Relaxed structures from a DFT study of interstitial H in amorphous In-Ga-Zn oxide (In:Ga:Zn = 4:1:1)

They can include metastable forms and reference structures, such as a clean host or a free molecule. Learned potentials proposed many of the starting structures, and made any amorphous part.

A periodic cell (Ga12HIn48O102Zn12, charge +1), relaxed in r2SCAN:
175
Lattice="13.1555 0 0 0 13.1555 0 0 0 13.1555" pbc="T T T"
O 1.106 0.612 0.249
O 4.987 3.379 0.231
In 3.229 7.428 0.246
In 7.037 6.888 0.389
In 8.906 3.738 0.463
O 9.611 11.135 0.505
Ga 11.487 1.515 0.746
In 6.058 1.643 0.812
O 2.404 5.464 0.762
O 1.152 7.999 0.798
O 2.515 11.538 0.881
O 9.664 1.743 0.971
In 3.042 0.468 1.09
O 12.218 5.402 1.169
In 10.495 6.661 1.199
O 11.665 12.9 1.188
In 0.438 11.953 1.337
O 5.459 10.953 1.424
O 7.493 0.168 1.547
O 8.883 7.983 1.582
In 3.794 4.224 1.662
O 7.426 3.065 1.815
In 3.673 10.047 2.009
O 9.799 4.746 2.112
O 6.428 5.907 2.082
In 0.742 6.418 2.13
O 2.778 2.39 2.222
O 12.132 2.513 2.155
O 3.736 7.959 2.287
O 4.806 0.554 2.408
In 10.333 11.617 2.386
O 12.189 10.689 2.511
Ga 11.772 4.268 2.624
In 8.626 1.515 2.857
In 6.329 12.098 2.874
O 1.257 0.054 2.966
O 11.892 7.31 3.014
In 0.837 2.225 3.139
O 0.581 4.412 3.249
In 7.785 4.828 3.207
O 8.515 10.898 3.298
In 5.15 6.983 3.417
O 2.075 10.171 3.417
O 6.329 8.749 3.493
In 8.395 8.724 3.467
O 3.95 5.033 3.596
O 10.12 0.081 3.804
In 12.328 9.208 3.842
In 3.836 1.644 3.947
O 1.583 6.933 4.018
O 7.35 0.349 4.239
O 8.71 6.569 4.222
O 8.383 3.082 4.382
O 11.199 4.577 4.438
O 5.227 11.123 4.384
O 5.424 2.807 4.474
In 1.675 11.905 4.59
In 2.113 5.015 4.733
In 10.758 6.678 4.683
O 10.311 8.884 4.69
O 6.312 5.637 4.768
Zn 8.667 12.181 4.797
O 12.838 1.923 4.895
In 2.437 8.676 4.897
O 2.276 2.785 5.027
In 11.753 0.234 5.094
Ga 5.916 9.537 5.245
O 3.088 0.242 5.292
O 12.843 11.637 5.317
Ga 5.099 4.375 5.402
O 4.575 8.137 5.399
In 6.967 1.934 5.643
Zn 9.515 4.019 5.558
O 0.181 8.835 5.594
O 7.597 8.595 5.718
Ga 7.419 6.698 5.863
In 12.483 3.695 5.995
O 2.749 10.621 5.979
In 4.504 12.082 6.166
O 0.832 5.064 6.409
O 3.751 5.25 6.363
O 8.936 11.388 6.481
Ga 1.964 1.8 6.599
O 8.474 5.372 6.64
In 9.385 9.29 6.574
O 11.438 6.604 6.662
In 0.387 7.07 6.817
O 2.405 7.714 6.809
Zn 12.783 10.292 6.801
O 5.732 0.557 6.853
O 6.009 3.562 6.925
O 5.956 10.69 6.908
O 8.354 1.21 7.01
O 10.665 3.626 7.036
Ga 4.225 7.083 7.012
O 11.179 0.394 7.093
O 6.173 6.78 7.364
O 1.483 0.215 7.482
O 0.331 2.523 7.5
In 7.492 12.524 7.619
O 11.062 9.916 7.714
Zn 10.548 11.798 7.732
Zn 9.951 1.974 7.754
Ga 2.532 10.495 7.796
O 3.207 2.544 7.851
In 10.079 5.729 8.023
Zn 12.863 0.451 8.137
O 9.069 7.906 8.154
O 3.68 11.946 8.222
In 5.232 1.972 8.332
O 0.808 10.452 8.29
In 3.062 4.582 8.4
In 7.031 4.742 8.385
O 3.586 9.298 8.747
O 3.83 6.514 8.816
O 0.456 7.233 8.899
Zn 7.184 7.797 8.868
In 5.185 10.643 9.091
Ga 0.363 3.104 9.235
O 8.911 4.545 9.223
O 9.133 11.978 9.161
In 2.54 0.252 9.333
O 6.564 12.257 9.434
O 11.961 12.425 9.455
O 6.532 2.988 9.558
O 1.356 4.615 9.635
In 10.511 8.696 9.56
O 6.848 9.516 9.608
O 9.842 1.646 9.673
O 11.949 3.906 9.729
In 2.264 7.957 9.652
O 4.327 1.092 10.043
In 12.577 5.886 10.049
O 6.862 6.192 10.027
O 10.634 6.579 9.954
O 0.846 1.547 10.104
Ga 10.334 13.082 10.069
In 0.14 10.883 10.258
Ga 7.96 10.88 10.268
O 3.969 4.266 10.449
Zn 8.012 2.348 10.575
O 12.173 9.19 10.59
O 1.739 12.158 10.75
In 4.914 6.133 10.758
Zn 10.889 2.837 10.922
Zn 8.887 5.437 10.928
O 9.38 9.822 10.89
O 1.579 9.335 11.133
O 4.681 11.22 11.162
Zn 5.711 13.011 11.165
O 2.87 6.794 11.331
In 4.161 2.531 11.607
O 9.225 3.472 11.65
In 2.033 4.923 11.777
O 7.321 11.551 11.908
O 10.269 13.053 11.855
O 7.127 1.235 12.012
Ga 0.754 1.679 11.988
O 0.138 5.938 11.988
In 2.779 10.842 11.995
O 2.133 2.915 12.204
O 12.14 2.178 12.299
In 13.028 8.698 12.48
O 4.493 0.725 12.741
O 7.238 8.717 12.655
In 5.839 10.204 12.675
O 12.971 10.874 12.687
Zn 11.276 11.67 12.681
H 12.776 5.606 12.775
O 8.745 5.843 12.842
O 5.136 6.55 12.761
In 9.251 9.21 12.904
In 8.49 12.977 12.907
O 11.071 8.142 13.031
O 3.898 9.366 13.043

A periodic cell (Ga12HIn48O102Zn12, charge +1), relaxed in HSE06:
175
Lattice="13.1555 0 0 0 13.1555 0 0 0 13.1555" pbc="T T T"
O 1.131 0.609 0.239
In 3.245 7.42 0.232
O 4.947 3.364 0.252
In 7.034 6.89 0.386
In 8.915 3.747 0.469
O 9.62 11.127 0.514
Ga 11.484 1.522 0.764
In 6.06 1.654 0.799
O 2.413 5.465 0.75
O 1.156 7.981 0.767
O 2.513 11.54 0.878
O 9.674 1.772 1.008
In 3.051 0.461 1.084
O 12.233 5.425 1.181
In 10.52 6.678 1.218
O 11.667 12.907 1.197
In 0.439 11.973 1.343
O 5.445 10.947 1.438
O 7.488 0.171 1.54
O 8.923 7.989 1.596
In 3.734 4.187 1.67
O 7.428 3.069 1.799
In 3.663 10.027 1.983
O 12.163 2.532 2.142
O 9.806 4.767 2.093
O 6.46 5.93 2.084
In 0.758 6.429 2.12
O 2.758 2.36 2.244
O 3.777 7.948 2.245
O 4.806 0.572 2.389
In 10.345 11.615 2.391
O 12.197 10.698 2.549
Ga 11.799 4.279 2.623
In 8.616 1.52 2.853
In 6.297 12.128 2.865
O 1.22 0.047 2.978
O 11.89 7.311 3.029
In 0.829 2.216 3.165
O 0.607 4.411 3.235
In 7.796 4.836 3.194
O 8.563 10.875 3.303
In 5.154 6.971 3.403
O 2.133 10.165 3.426
O 6.343 8.718 3.507
In 8.396 8.719 3.462
O 3.943 5.013 3.58
O 10.131 0.074 3.807
In 12.293 9.198 3.851
In 3.828 1.624 3.956
O 1.621 6.936 3.982
O 7.357 0.36 4.22
O 8.712 6.557 4.226
O 8.366 3.09 4.372
O 11.198 4.585 4.422
O 5.316 11.133 4.416
O 5.398 2.78 4.511
In 1.691 11.89 4.577
In 2.115 5.019 4.717
In 10.75 6.67 4.683
O 10.302 8.865 4.705
O 6.304 5.626 4.756
Zn 8.663 12.174 4.782
O 12.796 1.949 4.892
In 2.438 8.671 4.9
O 2.268 2.756 5.04
In 11.764 0.235 5.086
O 3.14 0.161 5.22
Ga 5.923 9.521 5.249
O 12.875 11.67 5.335
Ga 5.105 4.365 5.41
O 4.569 8.128 5.385
In 6.965 1.919 5.639
Zn 9.502 4.029 5.553
O 0.174 8.825 5.582
O 7.598 8.588 5.723
Ga 7.406 6.694 5.849
In 12.456 3.709 5.995
O 2.749 10.607 5.985
In 4.517 12.061 6.172
O 0.8 5.081 6.345
O 3.75 5.237 6.361
O 8.896 11.386 6.485
O 8.472 5.388 6.642
O 11.441 6.595 6.648
In 9.373 9.299 6.57
Ga 1.939 1.888 6.656
In 0.388 7.067 6.816
O 2.404 7.694 6.786
Zn 12.782 10.291 6.786
O 5.734 0.551 6.869
O 6.03 3.56 6.922
O 5.927 10.661 6.936
O 8.35 1.188 6.996
O 10.65 3.616 7.021
Ga 4.222 7.064 6.99
O 11.193 0.378 7.084
O 6.164 6.777 7.346
O 1.514 0.281 7.497
O 0.326 2.57 7.514
In 7.481 12.526 7.633
Zn 9.951 1.957 7.745
O 11.05 9.93 7.698
Zn 10.512 11.804 7.726
Ga 2.528 10.499 7.795
O 3.233 2.596 7.853
In 10.062 5.789 8.015
Zn 12.872 0.424 8.13
O 9.066 7.935 8.153
O 3.676 11.943 8.225
In 5.236 1.978 8.328
O 0.801 10.496 8.276
In 3.092 4.599 8.434
In 7.055 4.726 8.372
O 3.837 6.523 8.813
Zn 7.172 7.795 8.847
O 3.552 9.31 8.774
O 0.481 7.226 8.894
In 5.172 10.632 9.094
O 8.929 4.593 9.218
O 9.127 11.966 9.178
In 2.551 0.24 9.344
Ga 0.377 3.106 9.26
O 6.561 12.233 9.436
O 6.569 2.969 9.521
O 11.963 12.437 9.471
O 1.376 4.617 9.634
In 10.519 8.722 9.555
O 6.814 9.498 9.627
O 9.845 1.635 9.672
In 2.266 7.955 9.67
O 11.977 3.906 9.768
O 10.692 6.627 9.892
O 4.318 1.116 10.037
In 12.589 5.885 10.038
O 6.845 6.173 9.999
O 0.873 1.555 10.122
Ga 10.329 13.075 10.077
In 0.148 10.891 10.241
Ga 7.942 10.853 10.273
O 3.99 4.263 10.461
Zn 8.007 2.314 10.59
O 12.15 9.251 10.611
O 1.745 12.141 10.739
In 4.919 6.126 10.752
Zn 10.876 2.842 10.925
Zn 8.812 5.415 10.935
O 9.345 9.777 10.892
O 1.566 9.337 11.135
O 4.673 11.214 11.171
Zn 5.698 13.004 11.161
O 2.879 6.785 11.325
In 4.131 2.531 11.621
O 9.204 3.461 11.66
In 2.026 4.934 11.78
O 7.309 11.529 11.909
O 10.234 13.04 11.859
O 7.121 1.207 12.021
Ga 0.748 1.69 12.002
O 0.135 5.911 11.973
In 2.771 10.836 11.994
O 2.12 2.937 12.207
O 12.13 2.154 12.305
In 13.022 8.737 12.49
O 4.486 0.738 12.738
O 5.153 6.574 12.731
O 7.239 8.742 12.728
In 5.827 10.205 12.688
O 12.975 10.889 12.719
Zn 11.278 11.689 12.696
H 12.78 5.607 12.767
O 8.713 5.837 12.832
In 9.257 9.207 12.916
In 8.468 12.938 12.909
O 11.079 8.147 13.036
O 3.889 9.366 13.032

A periodic cell (Ga12In48O102Zn12), relaxed in r2SCAN:
174
Lattice="13.1555 0 0 0 13.1555 0 0 0 13.1555" pbc="T T T"
O 1.113 0.632 0.217
O 4.936 3.418 0.191
In 3.251 7.409 0.246
In 7.05 6.889 0.397
In 8.895 3.737 0.466
O 9.591 11.14 0.524
Ga 11.469 1.521 0.756
In 6.02 1.668 0.778
O 2.349 5.489 0.85
O 1.198 8.044 0.835
O 2.496 11.527 0.851
O 9.643 1.737 0.984
In 3.022 0.455 1.104
In 10.515 6.633 1.149
O 11.662 12.902 1.167
O 12.208 5.39 1.275
In 0.422 11.936 1.286
O 5.421 10.97 1.413
O 7.457 0.18 1.542
O 8.872 7.944 1.587
In 3.774 4.228 1.668
O 7.386 3.067 1.794
In 3.642 10.034 1.98
O 9.752 4.743 2.119
O 6.416 5.906 2.082
In 0.701 6.464 2.143
O 2.767 2.397 2.221
O 12.108 2.49 2.192
O 3.745 7.956 2.282
O 4.79 0.563 2.395
In 10.325 11.643 2.394
O 12.183 10.725 2.515
Ga 11.773 4.255 2.671
O 1.272 0.048 2.928
In 8.579 1.529 2.858
In 6.307 12.105 2.867
O 11.895 7.362 3.031
In 0.831 2.214 3.156
In 7.783 4.846 3.207
O 0.568 4.375 3.31
O 8.505 10.916 3.303
In 5.155 6.995 3.421
O 2.071 10.176 3.407
In 8.391 8.732 3.456
O 6.326 8.769 3.468
O 3.944 5.037 3.598
O 10.1 0.1 3.812
In 3.83 1.643 3.949
In 12.314 9.254 3.854
O 1.565 6.933 4.036
O 7.314 0.367 4.235
O 8.701 6.577 4.247
O 8.353 3.098 4.382
O 5.231 11.139 4.392
O 5.41 2.815 4.473
O 11.17 4.583 4.457
In 1.665 11.906 4.579
In 2.104 5.01 4.732
In 10.753 6.699 4.667
O 10.293 8.914 4.685
O 6.302 5.65 4.769
Zn 8.636 12.21 4.805
O 12.854 1.903 4.933
In 2.441 8.683 4.88
O 2.275 2.773 5.029
In 11.729 0.235 5.11
Ga 5.906 9.546 5.235
O 3.087 0.22 5.269
O 12.827 11.636 5.298
Ga 5.082 4.39 5.395
O 4.571 8.143 5.37
Zn 9.491 4.026 5.565
O 0.177 8.859 5.594
In 6.939 1.948 5.661
O 7.58 8.608 5.696
Ga 7.397 6.711 5.878
In 12.47 3.698 6.005
O 2.737 10.619 5.978
In 4.495 12.085 6.179
O 0.819 5.063 6.405
O 3.734 5.265 6.357
O 8.9 11.41 6.49
Ga 1.922 1.812 6.604
O 11.427 6.625 6.646
In 9.354 9.319 6.559
O 8.437 5.369 6.658
In 0.396 7.077 6.772
O 2.416 7.736 6.787
Zn 12.77 10.305 6.809
O 5.719 0.57 6.878
O 8.4 1.185 6.925
O 5.97 3.586 6.922
O 5.925 10.672 6.915
O 10.649 3.63 7.034
Ga 4.218 7.099 7.012
O 11.181 0.397 7.111
O 6.144 6.829 7.353
O 1.456 0.223 7.473
O 0.311 2.546 7.534
In 7.482 12.575 7.643
O 11.034 9.941 7.7
Zn 10.522 11.817 7.736
Zn 9.936 1.982 7.762
O 3.176 2.533 7.829
Ga 2.517 10.457 7.795
In 10.06 5.773 8.006
O 9.03 7.936 8.132
Zn 12.851 0.477 8.176
O 3.66 11.928 8.222
O 0.793 10.491 8.286
In 5.18 2.009 8.365
In 3.093 4.578 8.4
In 7.068 4.666 8.404
O 3.826 6.526 8.824
O 0.48 7.243 8.829
O 3.565 9.283 8.772
Zn 7.145 7.782 8.87
In 5.172 10.624 9.087
O 8.966 4.548 9.226
O 9.12 12.014 9.173
In 2.515 0.225 9.323
O 6.797 2.763 9.339
Ga 0.408 3.165 9.26
O 6.549 12.242 9.443
In 10.464 8.736 9.547
O 11.968 12.414 9.472
O 6.838 9.506 9.631
O 9.917 1.652 9.678
O 1.441 4.624 9.693
In 2.278 7.879 9.685
O 12.002 3.979 9.772
O 10.568 6.627 9.934
In 12.537 6.001 10.038
O 6.863 6.145 10.002
O 4.283 1.094 10.058
O 0.845 1.567 10.112
O 4.34 4.086 10.136
Ga 10.357 13.082 10.089
In 0.126 10.844 10.274
Ga 7.936 10.899 10.273
O 12.16 9.151 10.548
Zn 8.071 2.273 10.61
O 1.723 12.132 10.741
In 4.909 6.021 10.764
Zn 10.908 2.899 10.911
Zn 8.904 5.451 10.915
O 9.372 9.864 10.905
O 1.59 9.284 11.119
O 4.666 11.231 11.162
Zn 5.663 13.037 11.157
O 2.906 6.662 11.356
In 4.039 2.593 11.588
O 9.225 3.46 11.658
O 0.065 6.364 11.894
O 7.303 11.557 11.918
O 10.255 13.039 11.871
O 7.107 1.223 12.021
Ga 0.731 1.72 11.986
In 1.648 5.075 11.981
In 2.763 10.809 11.973
O 2.045 3.059 12.177
O 12.122 2.204 12.316
In 13.041 8.531 12.418
O 4.431 0.784 12.728
O 7.231 8.727 12.672
In 5.829 10.212 12.67
O 12.952 10.824 12.655
Zn 11.26 11.626 12.673
O 8.753 5.843 12.827
O 5.161 6.528 12.753
In 9.24 9.215 12.919
In 8.476 12.97 12.923
O 3.902 9.348 13.023
O 11.052 8.191 13.066

A periodic cell (Ga12HIn48O102Zn12, net moment 1 μB), relaxed in r2SCAN:
175
Lattice="13.1555 0 0 0 13.1555 0 0 0 13.1555" pbc="T T T"
O 1.147 0.627 0.212
O 4.956 3.43 0.198
In 3.506 7.357 0.196
In 7.126 6.902 0.434
In 8.871 3.731 0.485
O 9.629 11.12 0.595
Ga 11.464 1.51 0.841
In 6.02 1.662 0.796
O 2.401 5.576 0.777
O 2.488 11.509 0.843
O 9.64 1.742 1.017
In 3.033 0.445 1.138
O 12.121 5.25 1.182
In 10.512 6.645 1.162
O 0.804 8.198 1.184
O 11.658 12.887 1.235
In 0.424 11.972 1.288
O 5.395 10.983 1.401
O 7.443 0.172 1.557
In 3.759 4.218 1.648
O 8.837 7.938 1.583
O 7.375 3.05 1.818
In 0.678 6.226 1.973
In 3.633 10.03 1.958
O 9.716 4.727 2.148
O 6.402 5.897 2.074
O 2.772 2.415 2.223
O 3.79 7.957 2.184
O 12.056 2.465 2.323
O 4.8 0.573 2.406
In 10.43 11.464 2.507
O 12.362 10.712 2.609
Ga 11.632 4.252 2.675
O 1.314 0.09 2.912
In 8.581 1.497 2.873
O 11.817 7.291 2.923
In 6.314 12.085 2.873
In 0.049 8.902 3.135
In 0.849 2.258 3.189
O 0.615 4.419 3.227
In 7.76 4.851 3.23
O 8.463 10.923 3.287
In 5.14 6.983 3.408
O 2.012 10.137 3.4
O 3.903 5.096 3.542
In 8.351 8.726 3.469
O 6.287 8.759 3.459
O 10.092 0.014 3.811
O 1.529 7.094 3.84
In 3.832 1.656 3.962
O 7.315 0.381 4.26
O 8.681 6.556 4.28
O 8.345 3.117 4.387
O 5.232 11.127 4.388
O 5.402 2.847 4.479
O 11.178 4.691 4.466
In 1.611 11.963 4.585
In 2.094 5.146 4.657
In 10.768 6.902 4.662
O 10.12 8.951 4.688
O 6.265 5.635 4.775
Zn 8.603 12.168 4.809
O 12.955 1.988 5.027
O 2.308 2.843 5.019
In 2.449 8.731 4.989
In 11.632 0.44 5.141
O 3.129 0.185 5.212
Ga 5.838 9.509 5.245
H 10.32 2.211 5.287
O 4.507 8.085 5.317
Ga 5.064 4.386 5.442
O 0.149 8.863 5.4
O 12.873 11.956 5.507
Zn 9.537 4.024 5.564
In 6.946 1.976 5.658
O 7.472 8.588 5.734
Ga 7.385 6.687 5.871
In 12.486 3.843 5.996
O 2.655 10.666 5.986
O 0.781 5.275 6.237
In 4.502 12.091 6.178
O 3.7 5.276 6.348
In 9.251 9.34 6.541
Zn 12.625 10.258 6.541
Ga 1.843 1.986 6.625
O 8.737 11.452 6.551
O 8.419 5.337 6.669
O 11.386 6.719 6.666
In 0.326 7.212 6.787
O 2.4 7.745 6.835
O 5.766 0.573 6.894
O 5.958 3.584 6.946
O 5.666 10.489 6.919
O 8.447 1.36 6.975
Ga 4.209 7.074 6.995
O 10.7 3.727 7.085
O 11.161 0.371 7.18
O 6.11 6.815 7.342
O 1.474 0.386 7.483
O 0.44 2.887 7.529
O 10.976 9.959 7.633
Zn 10.408 11.806 7.723
Zn 10.051 2.052 7.833
O 3.202 2.582 7.829
Ga 2.392 10.636 7.816
In 7.563 12.806 7.774
Zn 12.925 12.893 7.887
In 10.039 5.824 8.004
O 8.991 7.95 8.131
O 0.603 10.778 8.135
O 3.621 12.03 8.212
In 5.165 2.018 8.373
In 3.082 4.6 8.417
In 7.129 4.61 8.401
O 3.824 6.565 8.826
Zn 7.106 7.802 8.83
O 0.458 7.256 8.852
O 3.34 9.452 8.873
In 5.1 10.639 9.053
O 9.023 4.523 9.231
O 9.1 12.078 9.221
In 2.474 0.334 9.347
O 6.815 2.719 9.347
Ga 0.395 3.187 9.31
O 6.517 12.234 9.44
In 10.431 8.763 9.518
O 11.949 12.34 9.522
O 6.761 9.508 9.636
O 9.954 1.673 9.729
O 1.454 4.673 9.734
In 2.253 7.891 9.707
O 12.037 4.021 9.918
O 10.537 6.653 9.95
O 6.923 6.13 9.953
O 4.282 1.124 10.081
In 12.502 6.073 10.126
Ga 10.399 13.102 10.118
O 0.935 1.668 10.214
O 4.332 4.102 10.15
In 0.093 10.807 10.275
Ga 7.885 10.902 10.261
O 12.142 9.106 10.523
Zn 8.081 2.251 10.642
O 1.719 12.08 10.645
In 4.98 6.028 10.693
Zn 8.922 5.445 10.918
O 9.332 9.876 10.874
Zn 10.921 2.904 11
O 1.533 9.263 11.191
O 4.658 11.255 11.165
Zn 5.65 13.053 11.171
O 2.999 6.716 11.354
In 4.043 2.606 11.613
O 9.207 3.453 11.682
In 1.729 5.113 11.886
O 0.169 6.456 11.942
In 2.746 10.823 11.94
O 7.316 11.55 11.933
O 10.251 13.055 11.903
O 7.109 1.201 12.04
Ga 0.751 1.805 12.066
O 2.084 3.124 12.297
O 12.13 2.217 12.415
In 12.986 8.588 12.47
O 12.932 10.846 12.646
O 4.424 0.792 12.746
O 5.298 6.47 12.685
O 7.209 8.739 12.675
In 5.818 10.231 12.658
Zn 11.254 11.667 12.725
O 8.787 5.83 12.837
In 9.212 9.246 12.903
O 10.994 8.182 13.024
O 3.88 9.347 12.984
In 8.485 12.947 12.965

A periodic cell (Ga12HIn48O102Zn12, net moment 1 μB), relaxed in HSE06:
175
Lattice="13.1555 0 0 0 13.1555 0 0 0 13.1555" pbc="T T T"
O 1.178 0.622 0.181
O 4.909 3.429 0.228
In 3.584 7.316 0.166
In 7.164 6.911 0.427
In 8.884 3.77 0.478
O 9.64 11.131 0.552
Ga 11.461 1.528 0.847
In 6.01 1.692 0.814
O 2.409 5.588 0.764
O 2.476 11.501 0.821
O 9.64 1.773 0.99
In 3.034 0.429 1.137
In 10.559 6.668 1.143
O 12.163 5.293 1.189
O 0.784 8.231 1.196
O 11.66 12.904 1.182
In 0.419 11.988 1.253
O 5.356 10.952 1.448
O 7.438 0.191 1.56
O 8.889 7.941 1.575
In 3.698 4.202 1.677
O 7.396 3.075 1.811
In 3.577 9.981 1.904
In 0.717 6.264 1.993
O 9.744 4.745 2.13
O 6.452 5.94 2.079
O 3.845 7.925 2.149
O 2.757 2.395 2.24
O 12.085 2.496 2.284
O 4.794 0.573 2.408
In 10.439 11.486 2.442
O 12.353 10.725 2.545
Ga 11.672 4.274 2.661
O 1.33 0.077 2.9
In 8.597 1.523 2.856
O 11.847 7.318 2.919
In 6.296 12.108 2.86
In 0.035 8.948 3.133
In 0.838 2.253 3.2
O 0.653 4.416 3.211
In 7.783 4.854 3.212
O 8.488 10.916 3.213
In 5.161 6.982 3.408
In 8.383 8.737 3.426
O 2.043 10.099 3.395
O 6.337 8.731 3.503
O 3.915 5.062 3.576
O 10.128 0.042 3.752
O 1.602 7.039 3.852
In 3.818 1.65 3.962
O 7.365 0.402 4.268
O 8.707 6.537 4.293
O 8.384 3.11 4.413
O 11.213 4.707 4.445
O 5.395 2.813 4.484
O 5.349 11.162 4.461
In 1.69 11.922 4.548
In 10.8 6.924 4.633
In 2.08 5.114 4.687
O 10.11 8.947 4.651
Zn 8.65 12.146 4.715
O 6.269 5.647 4.765
In 11.749 0.28 5.022
O 12.846 1.981 4.962
O 2.267 2.794 5.044
In 2.458 8.691 4.985
O 3.157 0.167 5.214
Ga 5.909 9.537 5.245
Ga 5.063 4.381 5.397
O 4.552 8.149 5.377
O 0.188 8.815 5.374
O 12.946 11.815 5.356
Zn 9.526 4.208 5.486
In 6.969 1.977 5.644
Ga 7.37 6.729 5.846
O 7.487 8.617 5.799
In 12.441 3.771 6.005
O 2.762 10.632 5.965
In 4.519 12.11 6.199
O 0.751 5.185 6.279
O 3.721 5.255 6.358
In 9.319 9.349 6.512
O 8.826 11.455 6.462
O 11.39 6.795 6.635
Zn 12.711 10.254 6.553
Ga 1.865 1.944 6.654
O 8.386 5.417 6.687
H 9.405 0.994 6.783
In 0.342 7.168 6.788
O 2.405 7.69 6.816
O 5.84 0.602 6.911
O 5.99 3.57 6.907
O 11.059 0.376 6.964
O 10.645 3.837 7.026
Ga 4.216 7.066 7.004
O 5.913 10.737 7.008
O 8.531 1.341 7.079
O 6.116 6.801 7.36
O 1.414 0.348 7.49
O 0.287 2.681 7.576
O 11.012 9.953 7.623
Zn 10.509 11.817 7.695
In 7.412 12.465 7.66
O 3.21 2.566 7.831
Ga 2.453 10.543 7.786
In 10.024 5.932 7.948
Zn 12.733 0.489 7.998
O 9.008 7.995 8.126
O 0.701 10.448 8.141
O 3.615 11.995 8.207
Zn 9.611 2.773 8.262
In 7.066 4.707 8.346
In 5.209 2.027 8.399
In 3.129 4.584 8.424
O 3.846 6.539 8.832
Zn 7.123 7.841 8.822
O 3.458 9.368 8.814
O 0.476 7.194 8.856
O 9.028 4.502 9.115
In 5.092 10.662 9.131
O 9.068 12.015 9.142
In 2.469 0.302 9.324
O 6.909 2.758 9.262
Ga 0.393 3.21 9.329
O 11.915 12.454 9.385
In 10.423 8.802 9.517
O 6.508 12.254 9.493
O 1.498 4.632 9.709
In 2.262 7.888 9.693
O 6.75 9.521 9.66
O 9.914 1.7 9.798
O 6.975 6.134 9.946
O 10.498 6.66 9.923
O 12.038 4.032 9.96
Ga 10.307 13.098 10.039
O 4.261 1.138 10.07
O 4.414 4.072 10.127
In 12.46 6.092 10.133
In 0.081 10.838 10.129
O 0.89 1.642 10.189
Ga 7.872 10.911 10.293
O 12.114 9.188 10.517
O 1.701 12.055 10.599
Zn 7.996 2.265 10.722
In 5.005 6.011 10.671
Zn 8.908 5.454 10.877
O 9.303 9.863 10.884
Zn 10.92 2.894 11.067
O 1.528 9.256 11.143
O 4.617 11.252 11.206
Zn 5.615 13.052 11.205
O 3.024 6.69 11.339
In 4.024 2.616 11.624
O 9.177 3.516 11.659
O 10.19 13.006 11.825
In 1.707 5.14 11.882
O 0.169 6.489 11.91
In 2.691 10.806 11.933
Ga 0.751 1.798 12.049
O 7.279 11.558 11.958
O 7.087 1.21 12.08
O 2.06 3.143 12.24
O 12.138 2.206 12.421
In 12.997 8.64 12.455
O 5.364 6.474 12.632
O 12.952 10.872 12.619
In 5.793 10.239 12.697
Zn 11.264 11.684 12.663
O 4.42 0.814 12.755
O 8.806 5.853 12.827
O 7.208 8.78 12.752
In 9.224 9.249 12.906
O 11.009 8.193 12.992
O 3.857 9.324 12.968
In 8.474 12.938 12.968
